Relaxed surfaces of Rh3Al4Cu2 (I4/mmm)

Miller indices refer to the conventional cell with roughly a = 3.0 Å, c = 26.3 Å. A slab's termination, or an adsorbate's site, needn't be the most stable one. Unless it was free, the lattice is the bulk crystal's, which may come from another functional.

A (110) slab (20 Al, 10 Cu and 15 Rh atoms), relaxed in r2SCAN:
45
Lattice="4.2338 0 0 -2.1169 12.9328 0 0 0 22.8077" pbc="T T F"
Al 2.117 1.477 7.108
Al 2.117 4.395 7.079
Al 0 8.538 7.079
Al 0 11.456 7.108
Cu 0 5.773 7.179
Cu 2.117 7.16 7.179
Rh 0 0 7.281
Rh 0.001 2.97 7.279
Rh 2.116 9.963 7.279
Rh 2.117 0 9.331
Al 0 1.474 9.27
Rh 2.118 2.977 9.34
Al 0 4.401 9.267
Cu 2.117 5.797 9.275
Cu 0 7.136 9.275
Al 2.117 8.532 9.267
Rh -0.001 9.955 9.34
Al 2.117 11.459 9.27
Rh 0 0 11.404
Al 2.117 1.475 11.404
Rh 0.001 2.969 11.404
Al 2.117 4.43 11.404
Cu 0 5.8 11.404
Cu 2.117 7.133 11.404
Al 0 8.503 11.404
Rh 2.116 9.964 11.404
Al 0 11.458 11.404
Rh 2.117 0 13.476
Al 0 1.474 13.538
Rh 2.118 2.977 13.468
Al 0 4.401 13.54
Cu 2.117 5.797 13.532
Cu 0 7.136 13.532
Al 2.117 8.532 13.54
Rh -0.001 9.955 13.468
Al 2.117 11.459 13.538
Rh 0 0 15.527
Rh 0.001 2.97 15.529
Rh 2.116 9.963 15.529
Cu 0 5.773 15.629
Cu 2.117 7.16 15.629
Al 2.117 1.477 15.7
Al 2.117 4.395 15.729
Al 0 8.538 15.729
Al 0 11.456 15.7

A (109) slab (20 Al, 10 Cu and 15 Rh atoms), relaxed in r2SCAN:
45
Lattice="2.9938 0 0 -1.4969 18.6749 0 0 0 22.8286" pbc="T T F"
Cu 1.497 3.858 7.134
Al 0 5.989 7.098
Cu 0 1.819 7.175
Al 0 10.119 7.21
Al 0 18.393 7.186
Rh 1.497 8.031 7.312
Al 0 14.257 7.341
Rh 1.497 12.191 7.453
Rh 1.497 16.352 7.464
Cu 1.497 1.722 9.14
Al 0 3.767 9.129
Rh 1.497 5.829 9.263
Al 0 7.955 9.3
Cu 1.497 18.412 9.32
Rh 1.497 10.051 9.435
Al 0 12.147 9.45
Al 0 16.334 9.446
Rh 1.497 14.252 9.569
Al 0 1.57 11.209
Rh 1.497 3.654 11.232
Al 0 5.772 11.339
Cu 0 18.204 11.317
Rh 1.497 7.876 11.414
Al 0 9.981 11.49
Cu 1.497 16.224 11.512
Rh 1.497 12.099 11.596
Al 0 14.183 11.619
Rh 1.497 1.501 13.26
Al 0 3.605 13.379
Rh 1.497 5.702 13.394
Al 1.497 18.094 13.383
Al 0 7.797 13.528
Cu 0 16.016 13.509
Rh 1.497 9.924 13.566
Al 0 11.986 13.7
Cu 1.497 14.031 13.688
Rh 1.497 3.562 15.375
Rh 0 18.075 15.364
Al 0 1.496 15.487
Rh 1.497 7.722 15.516
Al 0 5.634 15.619
Al 1.497 16.035 15.642
Al 0 9.764 15.731
Cu 1.497 11.895 15.695
Cu 0 13.934 15.654

A (107) slab (20 Al, 10 Cu and 15 Rh atoms), relaxed in r2SCAN:
45
Lattice="2.9938 0 0 -1.4969 16.6448 0 0 0 25.6366" pbc="T T F"
Al 1.497 2.275 7.225
Cu 0 4.274 7.221
Rh 0 0.347 7.816
Al 0 14.905 7.93
Rh 1.497 12.886 8.34
Al 0 10.816 8.369
Al 0 6.739 8.663
Rh 1.497 8.779 8.724
Cu 1.497 4.713 9.061
Cu 0 2.685 9.382
Al 1.497 0.62 9.77
Rh 1.497 15.203 10.151
Al 0 13.097 10.324
Rh 1.497 11.024 10.595
Al 0 8.923 10.708
Rh 1.497 6.802 10.905
Al 0 4.75 11.094
Cu 1.497 2.733 11.382
Cu 0 0.776 11.811
Al 0 15.394 12.188
Rh 1.497 13.325 12.45
Al 0 11.208 12.65
Rh 1.497 9.106 12.818
Al 0 7.005 12.987
Rh 1.497 4.888 13.187
Al 0 2.819 13.449
Cu 1.497 0.792 13.825
Cu 1.497 15.48 14.255
Al 0 13.462 14.543
Rh 1.497 11.411 14.732
Al 0 9.29 14.929
Rh 1.497 7.189 15.041
Al 0 5.116 15.313
Rh 1.497 3.01 15.485
Al 0 0.948 15.867
Cu 0 15.527 16.254
Cu 1.497 13.499 16.575
Rh 1.497 9.434 16.913
Al 0 11.474 16.974
Rh 1.497 5.327 17.297
Al 0 7.397 17.268
Al 0 3.308 17.707
Rh 1.497 1.221 17.821
Cu 0 13.939 18.416
Al 1.497 15.937 18.412

A (001) slab (4 Al, 2 Cu and 3 Rh atoms), relaxed in r2SCAN:
9
Lattice="2.9938 0 0 0 2.9938 0 0 0 25.9557" pbc="T T F"
Cu 0 0 7.103
Al 1.497 1.497 8.457
Rh 0 0 9.998
Al 1.497 1.497 11.476
Rh 0 0 12.978
Al 1.497 1.497 14.48
Rh 0 0 15.958
Al 1.497 1.497 17.499
Cu 0 0 18.852

A (112) slab (20 Al, 10 Cu and 15 Rh atoms), relaxed in r2SCAN:
45
Lattice="4.2338 0 0 0 13.1049 0 0 0 24.5728" pbc="T T F"
Al 2.117 8.256 7.335
Cu 0 6.842 7.36
Rh 0 9.522 7.763
Al 2.117 11.023 7.802
Rh 0 12.408 8.239
Al 2.117 0.781 8.297
Rh 0 2.229 8.699
Al 2.117 3.649 8.673
Cu 0 4.965 8.989
Cu 2.117 6.308 8.998
Al 0 7.737 9.53
Rh 2.117 9.156 9.792
Al 0 10.631 9.976
Rh 2.117 12.087 10.248
Al 0 0.441 10.43
Rh 2.117 1.924 10.727
Al 0 3.342 10.893
Cu 2.117 4.722 11.079
Cu 0 5.983 11.341
Al 2.117 7.328 11.528
Rh 0 8.786 11.827
Al 2.117 10.273 12.059
Rh 0 11.737 12.286
Al 2.117 0.096 12.514
Rh 0 1.583 12.746
Al 2.117 3.041 13.045
Cu 0 4.386 13.232
Cu 2.117 5.647 13.494
Al 0 7.027 13.68
Rh 2.117 8.445 13.846
Al 0 9.928 14.143
Rh 2.117 11.388 14.325
Al 0 12.843 14.597
Rh 2.117 1.213 14.781
Al 0 2.632 15.043
Cu 2.117 4.061 15.575
Cu 0 5.404 15.584
Al 2.117 6.72 15.899
Rh 0 8.14 15.873
Al 2.117 9.588 16.276
Rh 0 11.066 16.334
Rh 0 0.847 16.809
Al 2.117 12.451 16.771
Al 2.117 2.113 17.237
Cu 0 3.527 17.213
